Relaxed structures from a DFT study of these cases:
- a single Mo adatom on hydroxylated α-Al2O3(0001), with 15.3 bridging OH per nm²
- a 2-atom Mo cluster on hydroxylated α-Al2O3(0001), with 15.3 bridging OH per nm²
- a 3-atom Mo cluster on hydroxylated α-Al2O3(0001), with 15.3 bridging OH per nm²
- a 4-atom Mo cluster on hydroxylated α-Al2O3(0001), with 15.3 bridging OH per nm²
- a 5-atom Mo cluster on hydroxylated α-Al2O3(0001), with 15.3 bridging OH per nm²
- a 6-atom Mo cluster on hydroxylated α-Al2O3(0001), with 15.3 bridging OH per nm²

They can include metastable forms and reference structures, such as a clean host or a free molecule. Learned potentials proposed many of the starting structures, and made any amorphous part.

A slab (Al49H21Mo6O84), relaxed in PBEsol with the first 35 atoms held:
160
Lattice="12.5758 0 0 -6.2879 10.891 0 0 0 26" pbc="T T F"
Al 0.001 0 2
Al 8.085 1.556 2
Al 3.594 3.112 2
Al -0.897 4.668 2
Al 7.187 6.224 2
Al 2.696 7.78 2
Al -1.796 9.336 2
O 11.002 0.59 2.137
O 1.299 1.069 2.137
O 3.871 1.453 2.137
O 6.511 2.146 2.137
O 9.383 2.625 2.137
O -0.621 3.009 2.137
O 2.019 3.702 2.137
O 4.892 4.181 2.137
O 7.464 4.565 2.137
O -2.472 5.258 2.137
O 0.401 5.737 2.137
O 2.972 6.121 2.137
O 5.612 6.814 2.137
O -4.091 7.293 2.137
O -1.519 7.677 2.137
O 1.121 8.369 2.137
O 3.994 8.848 2.137
O 6.565 9.233 2.137
O -3.37 9.925 2.137
O -0.498 10.404 2.137
O 2.074 10.788 2.137
Al 5.39 1.038 3.002
Al 0.899 2.594 3.002
Al 8.984 4.149 3.002
Al 4.492 5.705 3.002
Al 0.001 7.261 3.002
Al -4.49 8.817 3.002
Al 3.594 10.373 3.002
Al 2.696 0.519 3.294
Al 10.78 2.073 3.292
Al 6.288 3.632 3.294
Al 1.799 5.187 3.292
Al -2.696 6.745 3.291
Al 5.39 8.298 3.293
Al 0.899 9.853 3.294
O 4.276 0.069 4.292
O 6.787 0.557 4.292
O 9.6 0.932 4.287
O -0.217 1.624 4.29
O 2.297 2.113 4.288
O 5.112 2.489 4.292
O 7.867 3.178 4.291
O 10.378 3.67 4.287
O 0.617 4.044 4.287
O 3.377 4.734 4.291
O 5.888 5.224 4.287
O 8.7 5.599 4.289
O -1.115 6.293 4.286
O 1.398 6.78 4.288
O 4.211 7.154 4.29
O 6.967 7.848 4.287
O -3.092 8.338 4.288
O -0.281 8.712 4.291
O 2.478 9.4 4.291
O 4.991 9.892 4.287
O -4.772 10.269 4.287
Al -0.897 4.669 5.145
Al 8.087 1.554 5.16
Al 3.596 3.11 5.166
Al 7.181 6.224 5.166
Al 2.699 7.773 5.17
Al -1.796 9.338 5.171
Al -6.286 10.889 5.167
Al 5.389 1.038 5.63
Al 0.897 2.592 5.625
Al 8.976 4.155 5.621
Al 4.49 5.704 5.63
Al 0.002 7.263 5.617
Al -4.496 8.825 5.623
Al 3.593 10.361 5.621
O 8.36 0.114 6.477
O 11.185 0.471 6.48
O 1.111 0.964 6.483
O 3.873 1.679 6.487
O 6.697 2.033 6.507
O 9.194 2.518 6.484
O -0.642 3.229 6.472
O 2.204 3.59 6.483
O 4.714 4.075 6.493
O 7.456 4.779 6.481
O -2.276 5.167 6.481
O 0.217 5.629 6.478
O 2.967 6.339 6.487
O 5.801 6.693 6.491
O 8.292 7.187 6.465
O -1.518 7.899 6.487
O 1.308 8.251 6.486
O 3.812 8.735 6.486
O 6.564 9.46 6.482
O -3.182 9.819 6.486
O -0.681 10.297 6.492
Al 2.695 0.52 7.421
Al 10.777 2.053 7.4
Al 6.291 3.631 7.43
Al 1.801 5.175 7.438
Al -2.715 6.773 7.389
Al 5.401 8.291 7.415
Al 0.903 9.838 7.412
Al 8.07 1.536 7.74
Al 3.568 3.132 7.746
Al -0.896 4.677 7.705
Al 12.552 0.029 7.756
Al 7.19 6.236 7.757
Al 2.681 7.787 7.758
Al -1.818 9.366 7.768
H 9.528 3.935 8.503
O 8.764 5.771 8.55
H -0.461 6.922 8.536
O 9.616 1.081 8.594
O -0.444 1.573 8.639
O 2.433 2.002 8.632
O 5.104 2.668 8.645
O 7.737 3.1 8.607
O 10.461 3.59 8.632
O 0.61 4.18 8.576
O 1.522 6.667 8.627
O 4.225 7.297 8.599
O -2.974 8.234 8.599
O -0.269 8.851 8.592
O 5.135 9.774 8.641
O -4.773 10.434 8.606
O 6.945 0.42 8.66
H 4.829 0.626 8.708
H 0.308 2.212 8.681
O 3.179 4.659 8.659
O 6.068 5.106 8.669
H 3.919 5.312 8.67
O -1.218 6.276 8.658
O 6.775 7.768 8.652
H 7.543 8.389 8.664
O 2.284 9.319 8.658
H 3.057 9.934 8.672
O -2.218 10.889 8.669
H 7.393 0.07 9.449
H 9.838 1.342 9.504
H 2.829 1.716 9.471
H 5.128 3.097 9.513
H 0.588 4.378 9.546
H 6.485 4.923 9.527
H 9.011 5.787 9.519
H 1.802 6.365 9.509
H 4.381 7.574 9.512
H -2.822 7.967 9.529
H -0.111 9.077 9.52
H 5.561 9.472 9.461
H -4.608 10.716 9.516
H 7.634 3.08 9.574
Mo -1.896 3.863 10.821
Mo -1.318 5.926 10.817
Mo 9.168 5.469 12.415
Mo -0.19 4.494 12.806
Mo 10.309 3.664 13.296
Mo -1.491 6.31 13.321

A slab (Al49H21Mo6O84), relaxed in rev-vdW-DF2 with the first 35 atoms held:
160
Lattice="12.5758 0 0 -6.2879 10.891 0 0 0 26" pbc="T T F"
Al 0.001 0 2
Al 8.085 1.556 2
Al 3.594 3.112 2
Al -0.897 4.668 2
Al 7.187 6.224 2
Al 2.696 7.78 2
Al -1.796 9.336 2
O 11.002 0.59 2.137
O 1.299 1.069 2.137
O 3.871 1.453 2.137
O 6.511 2.146 2.137
O 9.383 2.625 2.137
O -0.621 3.009 2.137
O 2.019 3.702 2.137
O 4.892 4.181 2.137
O 7.464 4.565 2.137
O -2.472 5.258 2.137
O 0.401 5.737 2.137
O 2.972 6.121 2.137
O 5.612 6.814 2.137
O -4.091 7.293 2.137
O -1.519 7.677 2.137
O 1.121 8.369 2.137
O 3.994 8.848 2.137
O 6.565 9.233 2.137
O -3.37 9.925 2.137
O -0.498 10.404 2.137
O 2.074 10.788 2.137
Al 5.39 1.038 3.002
Al 0.899 2.594 3.002
Al 8.984 4.149 3.002
Al 4.492 5.705 3.002
Al 0.001 7.261 3.002
Al -4.49 8.817 3.002
Al 3.594 10.373 3.002
Al 2.696 0.519 3.302
Al 10.78 2.073 3.299
Al 6.288 3.632 3.301
Al 1.799 5.187 3.3
Al -2.696 6.745 3.299
Al 5.391 8.298 3.301
Al 0.899 9.854 3.302
O 4.276 0.068 4.302
O 6.789 0.557 4.302
O 9.599 0.933 4.298
O -0.218 1.623 4.3
O 2.298 2.112 4.298
O 5.111 2.49 4.302
O 7.866 3.177 4.301
O 10.379 3.67 4.296
O 0.616 4.045 4.296
O 3.376 4.733 4.301
O 5.89 5.224 4.296
O 8.7 5.601 4.299
O -1.116 6.292 4.295
O 1.399 6.78 4.297
O 4.21 7.155 4.3
O 6.967 7.847 4.297
O -3.09 8.338 4.298
O -0.282 8.714 4.301
O 2.478 9.399 4.302
O 4.992 9.891 4.297
O -4.773 10.27 4.298
Al 8.087 1.554 5.175
Al 3.595 3.11 5.18
Al -0.897 4.669 5.158
Al 7.181 6.225 5.18
Al 2.699 7.773 5.184
Al -1.796 9.338 5.185
Al -6.286 10.889 5.182
Al 5.389 1.038 5.647
Al 0.898 2.591 5.641
Al 8.976 4.154 5.637
Al 4.49 5.704 5.647
Al 0.002 7.264 5.633
Al -4.496 8.825 5.64
Al 3.593 10.362 5.639
O 8.359 0.113 6.5
O 11.184 0.474 6.5
O 1.113 0.964 6.506
O 3.872 1.677 6.51
O 6.695 2.035 6.526
O 9.195 2.518 6.505
O -0.641 3.227 6.492
O 2.203 3.592 6.501
O 4.714 4.075 6.513
O 7.456 4.778 6.503
O -2.278 5.167 6.499
O 0.219 5.63 6.498
O 2.968 6.338 6.508
O 5.8 6.697 6.51
O 8.295 7.187 6.486
O -1.518 7.897 6.508
O 1.307 8.254 6.506
O 3.814 8.736 6.508
O 6.564 9.457 6.505
O -3.184 9.821 6.505
O -0.679 10.298 6.513
Al 2.695 0.52 7.449
Al 10.777 2.054 7.426
Al -2.713 6.771 7.414
Al 5.401 8.291 7.445
Al 0.904 9.839 7.441
Al 6.29 3.631 7.454
Al 1.803 5.176 7.462
Al -0.894 4.676 7.727
Al 12.552 0.029 7.784
Al 8.069 1.538 7.767
Al 3.569 3.131 7.772
Al 7.19 6.235 7.782
Al 2.681 7.788 7.784
Al -1.817 9.366 7.793
H 9.54 3.941 8.547
O 9.616 1.085 8.622
O 7.736 3.103 8.639
O 0.61 4.182 8.602
O 8.763 5.769 8.581
H -0.465 6.908 8.574
O 4.224 7.3 8.632
O -2.973 8.235 8.628
O -0.27 8.855 8.625
O -4.774 10.435 8.638
O 6.938 0.429 8.687
O -0.443 1.574 8.67
O 2.425 2.009 8.657
H 0.311 2.206 8.719
O 5.105 2.665 8.671
O 10.468 3.594 8.664
O 3.179 4.656 8.688
O 6.058 5.113 8.69
H 3.919 5.303 8.714
O -1.221 6.267 8.688
O 1.521 6.668 8.655
O 6.778 7.764 8.684
H 7.54 8.386 8.71
O 2.284 9.317 8.689
O 5.13 9.78 8.669
H 3.053 9.931 8.717
O -2.218 10.886 8.7
H 4.826 0.622 8.753
H 7.345 0.108 9.509
H 9.829 1.321 9.54
H 2.769 1.755 9.528
H 5.511 9.509 9.52
H 5.134 3.051 9.56
H 7.621 3.085 9.603
H 0.619 4.368 9.57
H 6.417 4.951 9.577
H 8.984 5.806 9.55
H 1.782 6.396 9.552
H 4.377 7.553 9.553
H -2.833 7.996 9.565
H -0.114 9.063 9.558
H -4.608 10.689 9.557
Mo -1.886 3.846 10.883
Mo -1.318 5.922 10.879
Mo 9.153 5.457 12.492
Mo -0.179 4.486 12.894
Mo 10.309 3.642 13.372
Mo -1.497 6.311 13.399
